Relaxed crystal structures

Y3In2Ga3O12 (Ia-3d), relaxed in r2SCAN:
{"group": "Ia-3d", "cell": {"a": 12.585}, "sites": [["Y", "24c", 0.125, 0, 0.25], ["In", "16a", 0, 0, 0], ["Ga", "24d", 0.375, 0, 0.25], ["O", "96h", 0.0281, 0.0605, 0.6573]]}

Na3Ga3Te2O12 (Ia-3d), relaxed in r2SCAN:
{"group": "Ia-3d", "cell": {"a": 12.372}, "sites": [["Na", "24c", 0.125, 0, 0.25], ["Ga", "24d", 0.375, 0, 0.25], ["Te", "16a", 0, 0, 0], ["O", "96h", 0.0304, 0.0465, 0.6451]]}

La3In2Ga3O12 (Ia-3d), relaxed in r2SCAN:
{"group": "Ia-3d", "cell": {"a": 12.964}, "sites": [["La", "24c", 0.125, 0, 0.25], ["In", "16a", 0, 0, 0], ["Ga", "24d", 0.375, 0, 0.25], ["O", "96h", 0.0319, 0.0552, 0.6552]]}

La3Lu2Ga3O12 (Ia-3d), relaxed in r2SCAN:
{"group": "Ia-3d", "cell": {"a": 13.042}, "sites": [["La", "24c", 0.125, 0, 0.25], ["Lu", "16a", 0, 0, 0], ["Ga", "24d", 0.375, 0, 0.25], ["O", "96h", 0.0321, 0.0558, 0.6564]]}

Ca3Ga3Sn2O12 (Ia-3d), relaxed in r2SCAN:
{"group": "Ia-3d", "cell": {"a": 12.595}, "sites": [["Ca", "24c", 0.125, 0, 0.25], ["Ga", "24d", 0.375, 0, 0.25], ["Sn", "16a", 0, 0, 0], ["O", "96h", 0.0306, 0.0534, 0.6514]]}

Ca3Ga2Ge3O12 (Ia-3d), relaxed in r2SCAN:
{"group": "Ia-3d", "cell": {"a": 12.254}, "sites": [["Ca", "24c", 0.125, 0, 0.25], ["Ga", "16a", 0, 0, 0], ["Ge", "24d", 0.375, 0, 0.25], ["O", "96h", 0.0335, 0.0503, 0.6507]]}
